Relaxed structures from a DFT study of one Ta atom on free-standing monolayer h-BN with a divacancy

They can include metastable forms and reference structures, such as a clean host or a free molecule. Learned potentials proposed many of the starting structures, and made any amorphous part.

A slab (B35N35Ta, net moment 3 μB), relaxed in r2SCAN+rVV10:
71
Lattice="14.9964 0 0 -7.4982 12.9873 0 0 0 14" pbc="T T F"
B 4.391 4.693 6.235
N 1.871 6.145 6.234
N 4.377 6.13 6.185
B 5.628 6.837 6.233
B 3.123 6.854 6.201
N 3.111 8.292 6.232
N 3.141 3.988 6.273
N 5.64 3.965 6.291
B 1.887 4.709 6.294
B 6.891 4.678 6.324
N 6.884 6.119 6.29
B 0.617 6.864 6.314
N 0.608 8.306 6.333
N 5.614 8.271 6.269
B 1.862 9.019 6.313
B 4.362 8.997 6.29
N 6.89 1.801 6.45
B 5.643 2.525 6.388
B 3.159 2.558 6.418
N 0.64 4.004 6.427
N 8.141 3.957 6.42
N -0.631 6.146 6.399
N 9.382 6.119 6.448
B 8.132 6.836 6.385
N 8.122 8.277 6.445
B -0.642 9.028 6.43
B 6.861 8.971 6.411
N 4.35 10.429 6.422
N 1.858 10.459 6.398
B 6.871 0.36 6.496
N 4.391 1.814 6.45
B 8.146 2.515 6.473
B -0.621 4.706 6.475
B 9.392 4.674 6.473
N -3.124 6.134 6.5
B -1.883 6.866 6.459
B 10.621 6.855 6.495
N -4.389 8.303 6.542
N -1.893 8.311 6.477
N -0.647 10.47 6.478
B 0.61 11.183 6.459
B 3.111 11.17 6.472
N -1.887 12.635 6.545
N 0.624 12.624 6.501
B 9.381 0.349 6.552
B 4.36 0.375 6.581
N 9.397 1.793 6.564
N 1.923 1.867 6.609
B 10.657 2.504 6.629
N -1.858 3.971 6.6
N 10.643 3.951 6.564
B 11.885 4.686 6.553
B -3.146 9.034 6.555
B 9.352 9.022 6.577
N 6.842 10.388 6.6
N -3.161 10.482 6.626
B 5.588 11.115 6.643
B -1.899 11.193 6.556
N 3.129 12.609 6.598
B 0.666 2.589 6.65
B -4.417 11.207 6.747
B 11.89 0.321 6.783
N 11.913 1.779 6.772
B 13.164 2.529 6.785
N -5.671 10.467 6.761
N -4.402 12.664 6.767
B 1.878 0.458 6.92
B 8.038 11.132 6.911
N 5.592 12.518 6.947
N -0.549 1.884 6.952
Ta 14.782 0.121 7.816
